Relaxed structures: Fd-3m PrMg2(100) on Fm-3m HgPo(100)

1 cell of PrMg2(100) on 2 of HgPo(100), with [01-1] along [001]; the film is strained by +1.3% and +1.3% in the plane and −0.7% along its normal. The learned potential PET-MAD placed the film on the substrate, for up to three pairs of terminations. DFT then relaxed up to 6 Å on each side of the interface, with the rest of the substrate held and the rest of the film rigid, and the same atoms of each slab alone.

The interface (8 Hg, 12 Mg, 8 Po and 6 Pr atoms), relaxed in r2SCAN+rVV10:
34
Lattice="4.3998 4.3998 0 -4.3998 4.3998 0 0 0 38.4" pbc="T T F"
Po -0.007 4.396 7.152
Po 4.393 4.396 7.152
Hg -2.205 6.592 7.204
Hg 2.195 6.592 7.204
Hg -4.382 4.401 10.326
Hg 0.018 4.401 10.326
Po -2.184 2.201 10.384
Po -2.184 6.601 10.384
Hg -2.224 6.534 13.347
Hg 2.199 6.577 13.374
Po -4.354 4.379 13.571
Po 0.011 4.416 13.582
Hg 2.615 3.375 16.027
Hg -1.601 2.246 16.333
Po -0.087 5.042 18.037
Po -3.997 4.585 18.677
Pr 2.033 2.918 19.058
Mg -1.333 4.066 20.486
Mg 0.948 6.33 20.456
Pr -0.169 0.791 21.766
Mg 0.963 4.067 22.634
Mg -1.265 6.297 22.625
Pr -2.334 2.96 23.659
Mg 0.973 1.864 24.856
Mg 3.172 4.063 24.857
Pr -0.128 5.165 25.938
Mg -1.227 1.863 27.011
Mg -3.429 4.062 27.007
Pr 2.067 2.964 28.212
Mg -1.246 4.048 29.168
Mg 0.984 6.277 29.168
Pr -0.133 0.765 30.179
Mg 0.981 4.054 31.205
Mg -1.241 6.274 31.21

The strained slab of Fd-3m PrMg2(100) alone (12 Mg and 6 Pr atoms), relaxed in r2SCAN+rVV10:
18
Lattice="4.3998 4.3998 0 -4.3998 4.3998 0 0 0 25.6" pbc="T T F"
Pr 2.081 2.977 7.1
Mg -1.247 4.05 7.839
Mg 1.008 6.304 7.837
Pr -0.118 0.779 8.934
Mg 0.988 4.072 10.022
Mg -1.223 6.283 10.02
Pr -2.317 2.975 11.083
Mg 0.986 1.877 12.179
Mg 3.185 4.076 12.179
Pr -0.114 5.178 13.26
Mg -1.213 1.877 14.333
Mg -3.416 4.075 14.329
Pr 2.08 2.978 15.534
Mg -1.232 4.061 16.49
Mg 0.998 6.29 16.491
Pr -0.119 0.779 17.502
Mg 0.995 4.067 18.527
Mg -1.227 6.287 18.533

The interface (8 Hg, 12 Mg, 8 Po and 6 Pr atoms), relaxed in r2SCAN+rVV10:
34
Lattice="4.3998 4.3998 0 -4.3998 4.3998 0 0 0 38.4" pbc="T T F"
Po -0.007 4.396 7.586
Po 4.393 4.396 7.586
Hg -2.205 6.592 7.638
Hg 2.195 6.592 7.638
Po -2.184 2.201 10.818
Hg -4.382 4.401 10.76
Hg 0.018 4.401 10.76
Po -2.184 6.601 10.818
Hg -2.157 6.564 13.788
Hg -2.156 2.164 13.898
Po -4.334 4.339 14.05
Po 0.041 4.366 14.185
Hg 3.44 5.336 16.725
Hg 0.038 4.34 17.133
Po -2.106 6.48 17.1
Po 1.212 7.56 18.944
Mg 0.063 2.155 19.11
Mg 2.22 4.309 19.11
Pr -1.036 5.408 20.081
Mg 2.322 6.45 21.448
Mg 0.028 8.745 21.399
Pr 1.181 3.192 22.457
Mg -2.121 4.319 23.502
Mg 0.052 6.493 23.502
Pr 3.368 5.404 24.625
Mg 0.067 4.304 25.703
Mg -2.132 6.503 25.701
Pr 1.165 7.604 26.79
Mg 0.066 2.1 27.852
Mg 2.265 4.298 27.856
Pr -1.04 5.401 29
Mg 2.249 6.511 30.046
Mg 0.072 8.69 30.049
Pr 1.161 3.19 30.812

The strained slab of Fd-3m PrMg2(100) alone (12 Mg and 6 Pr atoms), relaxed in r2SCAN+rVV10:
18
Lattice="4.3998 4.3998 0 -4.3998 4.3998 0 0 0 25.6" pbc="T T F"
Mg 0.092 2.109 7.073
Mg 2.25 4.267 7.074
Pr -1.03 5.388 8.154
Mg 2.256 6.503 9.114
Mg 0.083 8.676 9.116
Pr 1.167 3.193 10.11
Mg -2.129 4.292 11.265
Mg 0.068 6.488 11.266
Pr 3.37 5.391 12.343
Mg 0.07 4.291 13.42
Mg -2.13 6.49 13.418
Pr 1.168 7.591 14.507
Mg 0.069 2.087 15.569
Mg 2.268 4.285 15.573
Pr -1.038 5.388 16.717
Mg 2.251 6.497 17.763
Mg 0.075 8.676 17.767
Pr 1.164 3.176 18.529

The interface (8 Hg, 12 Mg, 8 Po and 6 Pr atoms), relaxed in r2SCAN+rVV10:
34
Lattice="4.3998 4.3998 0 -4.3998 4.3998 0 0 0 38.4" pbc="T T F"
Po -0.007 4.396 7.05
Po 4.393 4.396 7.05
Hg -2.205 6.592 7.102
Hg 2.195 6.592 7.102
Hg -4.382 4.401 10.223
Hg 0.018 4.401 10.223
Po -2.184 2.201 10.281
Po -2.184 6.601 10.281
Hg -2.211 2.23 13.299
Hg -2.146 6.625 13.313
Po 0.066 0.076 13.429
Po 0.022 4.38 13.527
Hg -1.188 7.505 16.094
Hg -0.141 4.205 16.506
Po 2.276 6.242 16.613
Po -3.255 5.408 18.362
Mg -0.035 6.421 18.41
Pr -1.117 3.137 19.42
Mg -2.129 6.521 20.805
Mg -0.027 8.61 20.78
Pr 1.083 5.4 21.916
Mg -0.016 2.091 22.873
Mg -2.187 4.259 22.882
Pr -1.094 7.575 23.899
Mg 0.002 4.281 25.076
Mg 2.203 6.482 25.075
Pr -3.304 5.389 26.138
Mg 2.208 4.274 27.233
Mg 0.004 6.48 27.227
Pr -1.116 3.195 28.364
Mg -2.192 6.465 29.425
Mg 0.013 8.668 29.426
Pr 1.11 5.366 30.333
Mg -1.973 4.05 31.338

The strained slab of Fd-3m PrMg2(100) alone (12 Mg and 6 Pr atoms), relaxed in r2SCAN+rVV10:
18
Lattice="4.3998 4.3998 0 -4.3998 4.3998 0 0 0 25.6" pbc="T T F"
Mg 0.325 6.15 6.548
Pr -1.111 3.186 7.632
Mg -2.192 6.485 8.425
Mg -0.009 8.667 8.425
Pr 1.096 5.38 9.558
Mg 0.004 2.075 10.638
Mg -2.203 4.282 10.654
Pr -1.109 7.588 11.739
Mg 0.006 4.274 12.8
Mg 2.207 6.475 12.8
Pr -3.3 5.382 13.863
Mg 2.211 4.267 14.958
Mg 0.007 6.473 14.951
Pr -1.112 3.188 16.088
Mg -2.188 6.458 17.149
Mg 0.017 8.66 17.151
Pr 1.114 5.358 18.057
Mg -1.969 4.043 19.063
